Relaxed crystal structures

Rb2PoBr6 (I4/m), relaxed in r2SCAN+rVV10:
{"group": "I4/m", "cell": {"a": 7.51, "c": 11.175}, "sites": [["Rb", "4d", 0, 0.5, 0.25], ["Po", "2a", 0, 0, 0], ["Br", "4e", 0, 0, 0.2481], ["Br", "8h", 0.2118, 0.3008, 0]]}

Zn3PoBr4 (Cm), relaxed in r2SCAN+rVV10:
{"group": "Cm", "cell": {"a": 20.551, "b": 4.081, "c": 5.836, "beta": 104.33}, "sites": [["Po", "2a", 0, 0, 0], ["Zn", "2a", 0.4849, 0, 0.2661], ["Zn", "2a", 0.8839, 0, 0.6975], ["Zn", "2a", 0.6834, 0, 0.4498], ["Br", "2a", 0.3788, 0, 0.4174], ["Br", "2a", 0.5867, 0, 0.6097], ["Br", "2a", 0.1904, 0, 0.2214], ["Br", "2a", 0.7773, 0, 0.7995]]}

Zn3PoBr4 (P1), relaxed in r2SCAN+rVV10:
{"group": "P1", "cell": {"a": 7.018, "b": 6.947, "c": 5.746, "alpha": 111.92, "beta": 113.53, "gamma": 84.46}, "sites": [["Po", "1a", 0, 0, 0], ["Zn", "1a", 0.1168, 0.3519, 0.4205], ["Zn", "1a", 0.7414, 0.1469, 0.6373], ["Zn", "1a", 0.3154, 0.9576, 0.8539], ["Br", "1a", 0.4335, 0.2609, 0.7922], ["Br", "1a", 0.836, 0.4521, 0.5897], ["Br", "1a", 0.2646, 0.6557, 0.4292], ["Br", "1a", 0.6086, 0.8614, 0.1959]]}

Hg3PoBr4 (P1), relaxed in r2SCAN+rVV10:
{"group": "P1", "cell": {"a": 7.304, "b": 6.864, "c": 6.3, "alpha": 109.11, "beta": 114.51, "gamma": 86.72}, "sites": [["Po", "1a", 0, 0, 0], ["Hg", "1a", 0.1406, 0.3876, 0.3528], ["Hg", "1a", 0.807, 0.2063, 0.6685], ["Hg", "1a", 0.3235, 1.0332, 0.8873], ["Br", "1a", 0.4581, 0.3423, 0.7984], ["Br", "1a", 0.8296, 0.5168, 0.5304], ["Br", "1a", 0.3008, 0.7466, 0.4319], ["Br", "1a", 0.6589, 0.9048, 0.1955]]}

Be3PoBr4 (P1), relaxed in r2SCAN+rVV10:
{"group": "P1", "cell": {"a": 6.544, "b": 6.592, "c": 5.464, "alpha": 112.3, "beta": 114.33, "gamma": 84.98}, "sites": [["Po", "1a", 0, 0, 0], ["Be", "1a", 0.1161, 0.3249, 0.4582], ["Be", "1a", 0.721, 0.121, 0.6272], ["Be", "1a", 0.319, 0.9199, 0.865], ["Br", "1a", 0.4266, 0.2152, 0.7868], ["Br", "1a", 0.8365, 0.4079, 0.5981], ["Br", "1a", 0.2444, 0.6234, 0.4618], ["Br", "1a", 0.5938, 0.8425, 0.2105]]}

Ga3Po2Br5 (P1), relaxed in r2SCAN+rVV10:
{"group": "P1", "cell": {"a": 7.045, "b": 7.008, "c": 7.159, "alpha": 100.58, "beta": 98.37, "gamma": 102.37}, "sites": [["Po", "1a", 0, 0, 0], ["Po", "1a", 0.3976, 0.2223, 0.5911], ["Ga", "1a", 0.3675, 0.0786, 0.9029], ["Ga", "1a", 0.9405, 0.3683, 0.0645], ["Ga", "1a", 0.0809, 0.9679, 0.3779], ["Br", "1a", 0.6188, 0.3489, 0.167], ["Br", "1a", 0.1666, 0.615, 0.3256], ["Br", "1a", 0.467, 0.7854, 0.9237], ["Br", "1a", 0.918, 0.4842, 0.7816], ["Br", "1a", 0.778, 0.884, 0.4711]]}

PoBr2 (P21/c), relaxed in r2SCAN+rVV10:
{"group": "P2_1/c", "cell": {"a": 6.09, "b": 4.443, "c": 7.983, "beta": 109.32}, "sites": [["Po", "2a", 0, 0, 0], ["Br", "4e", 0.2906, 0.2558, 0.3222]]}
